Relaxed surfaces of MnTeHg (P4/nmm)

Miller indices refer to the conventional cell with roughly a = 4.4 Å, c = 10.5 Å. A slab's termination, or an adsorbate's site, needn't be the most stable one. Unless it was free, the lattice is the bulk crystal's, which may come from another functional.

A (001) slab (4 Hg, 4 Mn and 4 Te atoms), relaxed in r2SCAN with the first 5 atoms held:
12
Lattice="4.3461 0 0 0 4.3461 0 0 0 31.4182" pbc="T T F"
Hg 2.173 0 13.13
Hg 0 2.173 14.36
Te 2.173 0 17.058
Mn 0 0 18.704
Mn 2.173 2.173 18.704
Te 2.173 0 7.145
Mn 0 0 8.789
Mn 2.173 2.173 8.788
Te 0 2.173 10.436
Te 0 2.173 20.35
Hg 2.173 0 23.049
Hg 0 2.173 24.232

A (001) slab (4 Hg, 4 Mn and 4 Te atoms), relaxed in r2SCAN:
12
Lattice="4.3461 0 0 0 4.3461 0 0 0 32.8855" pbc="T T F"
Hg 0 2.173 7.329
Te 2.173 0 9.836
Mn 0 0 11.484
Mn 2.173 2.173 11.484
Te 0 2.173 13.128
Hg 2.173 0 15.821
Hg 0 2.173 17.064
Te 2.173 0 19.758
Mn 0 0 21.401
Mn 2.173 2.173 21.401
Te 0 2.173 23.05
Hg 2.173 0 25.557

A (103) slab (8 Hg, 8 Mn and 8 Te atoms), relaxed in r2SCAN:
24
Lattice="4.3461 0 0 0 16.3819 0 0 0 24.4687" pbc="T T F"
Hg 0 14.346 7.321
Te 0 6.69 7.539
Mn 0 9.37 7.663
Te 2.173 10.514 8.566
Mn 2.173 7.79 8.823
Hg 2.173 15.684 9.524
Mn 0 5.972 10.177
Te 0 3.241 10.271
Hg 0 13.33 10.322
Te 2.173 7.009 11.454
Mn 2.173 4.278 11.557
Hg 0 10.377 11.864
Hg 2.173 12.824 12.622
Mn 0 2.549 12.914
Te 0 16.2 13.019
Te 2.173 3.587 14.2
Hg 2.173 9.873 14.168
Mn 2.173 0.855 14.295
Hg 0 7.504 14.934
Mn 0 15.422 15.652
Te 0 12.697 15.914
Mn 2.173 13.843 16.815
Te 2.173 0.141 16.934
Hg 2.173 8.802 17.152
